Relaxed surfaces of Mg3In4Te9 (C2)

Miller indices refer to the conventional cell with roughly a = 14.1 Å, b = 6.2 Å, c = 13.3 Å, beta = 109.2°. A slab's termination, or an adsorbate's site, needn't be the most stable one. Unless it was free, the lattice is the bulk crystal's, which may come from another functional.

A (20-1) slab (16 In, 12 Mg and 36 Te atoms), relaxed in r2SCAN+rVV10 with the first 26 atoms held:
64
Lattice="12.5396 0 0 3.1349 12.9288 0 0 0 28.1483" pbc="T T F"
Te 7.973 10.384 11.576
Te 14.243 10.384 11.576
In 3.023 5.225 11.824
In 9.293 5.225 11.824
Te 1.411 0.205 12.273
Te 7.681 0.205 12.273
Mg 6.341 8.38 12.634
Mg 12.61 8.38 12.634
Te 4.838 3.493 13.087
Te 11.107 3.493 13.087
Te 7.694 6.28 13.81
Te 13.964 6.28 13.81
Mg 3.133 1.495 14.074
Mg 9.403 1.495 14.074
Te 4.559 9.639 14.338
Te 10.829 9.639 14.338
Te 7.972 12.425 15.061
Te 14.242 12.425 15.061
Mg 3.206 7.538 15.515
Mg 9.475 7.538 15.515
Te 1.411 2.785 15.875
Te 7.681 2.785 15.875
In 6.158 10.693 16.325
In 12.428 10.693 16.325
Te 4.838 5.534 16.572
Te 11.108 5.534 16.572
Te 14.272 7.874 7.245
Te 7.898 8.045 7.259
Te 11.086 11.003 8.039
Te 4.806 10.963 8.22
Te 4.658 1.237 8.849
Mg 6.757 6.358 8.937
Te 10.886 1.21 8.987
Mg 12.867 6.412 8.966
In 9.223 9.367 9.229
In 3.02 9.033 9.299
Te 1.685 4.079 9.622
Te 7.97 3.999 9.676
Mg 3.137 12.215 9.936
In 12.308 12.139 10.166
In 6.437 12.215 10.19
Te 4.722 7.182 10.665
Te 10.88 7.309 10.651
In 6.154 2.185 10.94
In 12.489 2.366 10.993
In 12.485 0.623 17.158
In 6.156 0.804 17.206
Te 7.758 8.623 17.506
Te 14.114 8.723 17.477
In 3.299 3.709 17.963
In 9.173 3.774 17.979
Mg 12.537 3.702 18.215
Te 4.857 11.872 18.529
Te 11.073 11.897 18.467
In 6.107 6.554 18.912
In 12.4 6.882 18.855
Te 10.883 1.773 19.163
Mg 3.596 9.506 19.216
Mg 9.758 9.569 19.171
Te 4.675 1.772 19.302
Te 1.662 4.96 19.931
Te 7.962 4.915 20.108
Te 4.782 7.859 20.897
Te 11.12 8.063 20.897

A (20-1) slab (8 In, 6 Mg and 18 Te atoms), relaxed in r2SCAN+rVV10 with the first 12 atoms held:
32
Lattice="6.2698 0 0 3.1349 12.9288 0 0 0 27.8844" pbc="T T F"
Te 7.973 10.384 11.576
In 3.023 5.225 11.824
Te 1.411 0.205 12.273
Mg 6.341 8.38 12.634
Te 4.838 3.493 13.087
Te 7.694 6.28 13.81
Mg 3.133 1.495 14.074
Te 4.559 9.639 14.338
Te 7.972 12.425 15.061
Mg 3.206 7.538 15.515
Te 1.411 2.785 15.875
In 6.158 10.693 16.325
Te 7.876 7.998 7.183
Te 4.773 10.964 8.159
Te 4.676 1.222 8.923
Mg 6.693 6.325 8.872
In 2.985 9.019 9.272
Te 1.76 4.023 9.573
Mg 3.154 12.214 9.948
In 6.254 12.176 10.224
Te 4.728 7.193 10.609
In 6.233 2.401 11.002
Te 4.803 5.532 16.537
In 6.17 0.828 17.234
Te 7.722 8.607 17.443
In 3.11 3.738 17.978
Te 4.781 11.862 18.448
In 6.078 6.52 18.875
Mg 3.503 9.486 19.097
Te 4.648 1.82 19.252
Te 1.636 4.835 20.014
Te 4.729 7.869 20.802

A (001) slab (4 In, 3 Mg and 9 Te atoms), relaxed in r2SCAN+rVV10 with the first 6 atoms held:
16
Lattice="6.2698 0 0 -3.1349 7.0641 0 0 0 25.7185" pbc="T T F"
Mg 0.071 2.687 10.784
Te 4.559 0.755 11.654
In 3.023 5.654 12.264
Te 1.703 3.296 12.967
Te -1.432 6.523 14.224
In -0.025 4.21 14.993
Te 1.636 6.528 7.014
Te 1.392 2.038 8.409
In 2.613 4.47 8.36
Mg 3.315 0.161 9.225
Te -1.48 4.972 10.097
Te 4.734 1.9 15.443
Mg -3.02 6.913 16.545
In 2.74 2.461 17.264
Te 1.405 4.899 17.335
Te 1.742 0.425 18.663

A (42-3) slab (20 In, 15 Mg and 45 Te atoms), relaxed in r2SCAN+rVV10 with the first 16 atoms held:
80
Lattice="13.3034 0 0 -0.0495 18.8903 0 0 0 23.667" pbc="T T F"
Te 9.501 5.649 11.624
Te 2.099 7.758 11.631
In 1.411 14.563 11.714
Te 11.294 1.331 11.837
In 6.035 1.921 11.811
Te 3.708 3.596 11.845
In 11.83 4.088 11.832
Mg 4.458 6.338 11.834
Mg 10.349 8.315 11.84
In 8.879 12.511 11.816
Te 6.735 14.336 11.833
Te 12.604 16.412 11.842
Te 5.338 18.129 11.849
Te 8.005 9.845 12.034
Mg 2.902 10.388 11.95
Te 0.57 11.921 12.043
Te 2.3 7.717 6.536
Te 9.622 5.691 6.689
Te 10.956 1.499 7.213
Te 3.555 3.588 7.168
Te 8.042 9.999 7.235
Te 12.539 16.048 7.168
Te 4.99 18.231 7.164
Te 0.63 12.109 7.32
Te 6.786 13.941 7.306
In 2.355 10.076 7.744
Mg 11.472 4.162 7.848
In 9.905 8.102 7.831
Mg 5.575 1.885 7.92
Mg 4.111 6.257 7.857
In 6.992 16.507 7.957
In 12.873 18.543 7.974
Te 10.137 12.976 9.358
Te 2.824 15.077 9.399
In 2.141 3.075 9.509
In 6.737 9.316 9.547
Mg 5.201 13.653 9.524
Mg 11.184 15.575 9.514
Te 7.497 2.886 9.587
Te 0.087 4.968 9.63
Te 6.134 6.588 9.636
Te 12.003 8.655 9.593
Te 4.37 10.913 9.596
In 12.487 11.476 9.588
Mg 3.688 17.686 9.636
In 9.573 1.001 9.651
Te 1.431 0.412 9.913
Te 8.844 17.2 9.882
Te 1.509 0.398 13.812
Te 8.838 17.258 13.755
In 0.641 7.183 13.956
Te 10.613 12.811 14.033
In 5.197 13.404 13.984
In 11.051 15.576 14.04
In 8.17 5.102 14.082
Te 6.03 7.015 14.064
Te 11.845 9.088 14.083
Te 4.591 10.722 14.135
Te 2.96 15.174 14.063
Mg 9.675 1.1 14.184
Mg 3.843 17.957 14.218
Te 7.227 2.468 14.275
Mg 2.187 3.049 14.286
Te 13.11 4.543 14.28
In 4.07 5.954 15.701
In 6.995 16.626 15.692
In 12.844 18.753 15.67
In 9.857 8.156 15.833
Mg 2.438 10.488 15.841
Mg 8.635 12.216 15.841
Mg 1.126 14.224 15.943
Te 9.626 5.507 16.384
Te 2.034 7.744 16.366
Te 6.552 13.969 16.431
Te 11.087 1.642 16.459
Te 3.767 3.439 16.474
Te 12.41 16.093 16.46
Te 5.174 18.349 16.562
Te 8.159 9.863 16.995
Te 0.614 11.93 17.064

A (100) slab (8 In, 6 Mg and 18 Te atoms), relaxed in r2SCAN+rVV10:
32
Lattice="6.2698 0 0 0 13.3568 0 0 0 25.9361" pbc="T T F"
Te 4.831 4.407 7.005
Te 4.746 13.212 7.2
Te 4.563 8.578 7.292
Mg 3.491 2.261 7.797
In 3.483 10.862 8.086
Te 1.715 6.556 9.333
In 5.983 4.596 9.45
Mg 6.149 8.657 9.535
Te 1.488 2.223 9.695
In 6.17 13.254 9.653
Te 1.493 10.983 9.985
In 3.003 6.552 11.833
Te 4.515 8.927 11.828
Te 4.487 13.053 11.835
Mg 3.157 2.121 12
Te 4.796 4.373 11.984
Mg 0.022 13.147 13.936
Te 1.661 10.894 13.952
Te 1.352 2.214 14.101
Te 1.38 6.341 14.108
In 6.138 8.716 14.103
Te 4.628 4.285 15.952
Te 4.623 13.045 16.241
In 3.035 2.013 16.283
Mg 3.014 6.61 16.401
In 2.848 10.672 16.486
Te 4.85 8.712 16.603
In 0.348 4.406 17.85
Mg 0.356 13.007 18.139
Te 1.428 6.69 18.644
Te 1.611 2.055 18.736
Te 1.696 10.861 18.931

A (11-1) slab (8 In, 6 Mg and 18 Te atoms), relaxed in r2SCAN+rVV10 with the first 13 atoms held:
32
Lattice="7.7285 0 0 -1.229 13.2465 0 0 0 24.7694" pbc="T T F"
Te 2.771 9.063 10.416
Mg 2.701 3.932 10.493
Te 1.482 1.476 11.026
In 0.086 9.692 10.979
In 6.52 2.072 11.475
Te 6.278 7.396 11.524
Te 3.761 13.056 12.133
Te 2.797 5.67 12.637
Te 0.254 11.366 13.231
In 0.169 6.077 13.376
Te 6.526 3.613 13.893
In 5.303 11.656 14.024
Te 3.971 9.193 14.276
Te 5.411 7.375 7.156
Te 2.861 12.946 7.602
Te 1.382 5.052 8.272
In 3.072 7.172 8.389
Te 6.547 10.812 8.725
In 0.558 12.962 8.907
Mg 6.592 5.875 9.143
Te 5.247 3.429 9.47
Mg 3.966 11.539 9.669
Mg 3.862 4.349 14.829
Te 2.706 1.822 14.893
Mg 1.368 9.797 15.322
Mg 0.092 1.832 15.521
Te 0.314 7.251 15.957
In 5.29 7.544 16.033
In 2.59 13.164 16.487
Te 5.378 12.882 16.615
Te 3.981 5.576 17.26
Te 1.22 11.222 17.671

A (20-3) slab (24 In, 18 Mg and 54 Te atoms), relaxed in r2SCAN+rVV10 with the first 38 atoms held:
96
Lattice="12.5396 0 0 -3.1349 21.0728 0 0 0 27.1738" pbc="T T F"
Te -1.432 20.21 11.406
Te 4.838 20.21 11.406
Te 4.838 6.516 11.532
Te 11.107 6.516 11.532
Te 1.572 13.363 11.469
Te 7.841 13.363 11.469
In 3.11 1.448 12.177
In 9.38 1.448 12.177
Mg 3.206 15.564 12.223
Mg 9.475 15.564 12.223
Te 1.424 17.631 12.686
Te 7.694 17.631 12.686
Te -1.432 10.341 12.827
Te 4.838 10.341 12.827
Te 1.411 3.499 13.072
Te 7.681 3.499 13.072
In 3.023 19.729 13.496
In 9.293 19.729 13.496
Mg 3.133 5.653 13.587
Mg 9.403 5.653 13.587
In -0.112 12.65 13.678
In 6.158 12.65 13.678
Te 1.411 7.808 14.102
Te 7.681 7.808 14.102
Te 4.838 0.965 14.347
Te 11.108 0.965 14.347
Te -1.711 14.748 14.488
Te 4.559 14.748 14.488
In 3.11 9.858 14.996
In 9.38 9.858 14.996
Mg 0.071 16.816 14.951
Mg 6.341 16.816 14.951
Te 4.838 4.79 15.642
Te 11.107 4.79 15.642
Te -1.563 19.016 15.705
Te 4.706 19.016 15.705
Te 1.703 12.17 15.768
Te 7.972 12.17 15.768
Te 7.932 14.813 7.033
Te 9.795 8.324 7.073
Te 1.628 14.435 7.252
Te 1.561 19.095 8.018
Te 7.829 19.306 7.992
Mg 7.824 10.166 8.156
Te 5.224 11.607 8.255
Te 1.373 4.82 8.434
Te 7.684 4.867 8.433
Mg -0.696 9.527 8.412
In 2.631 16.682 8.439
In 8.924 16.916 8.43
Te 10.629 11.982 8.528
In 6.271 14.021 9.074
In -0.207 14.092 9.275
In 9.132 6.952 9.49
Mg 2.761 20.815 9.696
Mg 9.071 20.92 9.712
Te 10.746 2.19 9.84
In 2.664 6.714 9.844
Te 4.515 2.144 9.85
Te 1.609 9.249 9.876
Te 4.872 16.285 10.075
Te -1.434 16.479 10.14
Mg 3.476 11.26 10.488
Te 7.639 9.048 10.623
In 6.328 4.177 10.691
In -0.043 4.203 10.751
Mg 9.39 11.154 10.89
Mg 9.39 0.153 16.286
In -0.055 7.123 16.426
Te 7.64 2.261 16.548
In 6.339 7.107 16.478
Mg 3.474 0.049 16.684
Te 7.973 15.899 17.031
Te 1.737 16.094 17.098
Te 1.61 2.061 17.298
In 2.658 4.6 17.326
Te 4.492 9.092 17.314
Te 10.768 9.182 17.341
Mg 5.931 11.438 17.462
Mg -0.366 11.581 17.476
In 9.138 4.349 17.688
In 9.197 18.286 17.899
In 3.138 18.357 18.1
Te 7.492 20.393 18.647
Te 7.706 6.449 18.737
Te 1.35 6.479 18.742
In 5.792 15.458 18.741
In -0.503 15.7 18.735
Mg 11.846 1.773 18.764
Te 2.085 20.771 18.921
Mg 7.813 1.144 19.019
Te 4.701 13.067 19.176
Te -1.577 13.289 19.157
Te -1.51 17.946 19.924
Te 9.796 2.975 20.103
Te 4.796 17.559 20.139
